Relaxed crystal structures

AgIn3P2Te2 (P-4m2), relaxed in HSE06+D3:
{"group": "P-4m2", "cell": {"a": 4.252, "c": 12.514}, "sites": [["Ag", "1a", 0, 0, 0], ["In", "1d", 0, 0, 0.5], ["In", "2f", 0.5, 0.5, 0.2757], ["P", "2g", 0, 0.5, 0.3878], ["Te", "2g", 0, 0.5, 0.8636]]}

LiMgInTe3 (C2221), relaxed in HSE06+D3:
{"group": "C222_1", "cell": {"a": 6.322, "b": 18.764, "c": 6.312}, "sites": [["Li", "4b", 0, 0.0831, 0.25], ["Mg", "4b", 0, 0.7483, 0.25], ["In", "4b", 0, 0.4179, 0.25], ["Te", "4a", 0.7653, 0, 0], ["Te", "8c", 0.2413, 0.1651, 0.0039]]}

KInSe2 (C2/c), relaxed in HSE06+D3:
{"group": "C2/c", "cell": {"a": 11.29, "b": 11.302, "c": 14.952, "beta": 95.92}, "sites": [["K", "8f", 0.4951, 0.1488, 0.1143], ["K", "8f", 0.2417, 0.1031, 0.6228], ["In", "8f", 0.3923, 0.2146, 0.8531], ["In", "8f", 0.1405, 0.038, 0.3448], ["Se", "4e", 0, 0.8966, 0.25], ["Se", "4e", 0, 0.4223, 0.25], ["Se", "8f", 0.207, 0.4294, 0.0449], ["Se", "8f", 0.2625, 0.1563, 0.2375], ["Se", "8f", 0.4501, 0.325, 0.5445]]}

KInS2 (I4/mcm), relaxed in HSE06+D3:
{"group": "I4/mcm", "cell": {"a": 7.592, "c": 6.612}, "sites": [["K", "4a", 0, 0, 0.25], ["In", "4b", 0, 0.5, 0.25], ["S", "8h", 0.1715, 0.6715, 0]]}

KInS2 (C2/c), relaxed in HSE06+D3:
{"group": "C2/c", "cell": {"a": 10.873, "b": 10.873, "c": 14.617, "beta": 98.06}, "sites": [["K", "8f", 0.4821, 0.1665, 0.1176], ["K", "8f", 0.2321, 0.0853, 0.6203], ["In", "8f", 0.3962, 0.2025, 0.8499], ["In", "8f", 0.1441, 0.0494, 0.3457], ["S", "4e", 0, 0.9126, 0.25], ["S", "4e", 0, 0.4326, 0.25], ["S", "8f", 0.2018, 0.435, 0.0497], ["S", "8f", 0.2589, 0.17, 0.2426], ["S", "8f", 0.4468, 0.3158, 0.5486]]}

Na3ScIn2S6 (C2/m), relaxed in r2SCAN:
{"group": "C2/m", "cell": {"a": 6.59, "b": 11.414, "c": 6.977, "beta": 108.35}, "sites": [["Sc", "2b", 0, 0.5, 0], ["In", "4g", 0, 0.1665, 0], ["Na", "2c", 0, 0, 0.5], ["Na", "4h", 0, 0.6683, 0.5], ["S", "4i", 0.2431, 0, 0.22], ["S", "8j", 0.2384, 0.3348, 0.2198]]}

Na3YIn2S6 (C2/m), relaxed in r2SCAN:
{"group": "C2/m", "cell": {"a": 6.7, "b": 11.611, "c": 7.027, "beta": 108.53}, "sites": [["Y", "2b", 0, 0.5, 0], ["In", "4g", 0, 0.1668, 0], ["Na", "2c", 0, 0, 0.5], ["Na", "4h", 0, 0.6668, 0.5], ["S", "4i", 0.2313, 0, 0.2247], ["S", "8j", 0.2466, 0.3282, 0.2237]]}

Na2LiYIn2S6 (C2/m), relaxed in r2SCAN:
{"group": "C2/m", "cell": {"a": 6.644, "b": 11.596, "c": 6.857, "beta": 108.05}, "sites": [["Y", "2b", 0, 0.5, 0], ["In", "4g", 0, 0.1662, 0], ["Li", "2c", 0, 0, 0.5], ["Na", "4h", 0, 0.6666, 0.5], ["S", "4i", 0.2274, 0, 0.2347], ["S", "8j", 0.2496, 0.3305, 0.2285]]}

Li3YIn2S6 (C2/m), relaxed in HSE06+D3:
{"group": "C2/m", "cell": {"a": 6.449, "b": 11.177, "c": 6.376, "beta": 109.61}, "sites": [["Y", "2b", 0, 0.5, 0], ["In", "4g", 0, 0.166, 0], ["Li", "2c", 0, 0, 0.5], ["Li", "4h", 0, 0.6708, 0.5], ["S", "4i", 0.2408, 0, 0.2559], ["S", "8j", 0.2563, 0.3279, 0.2532]]}
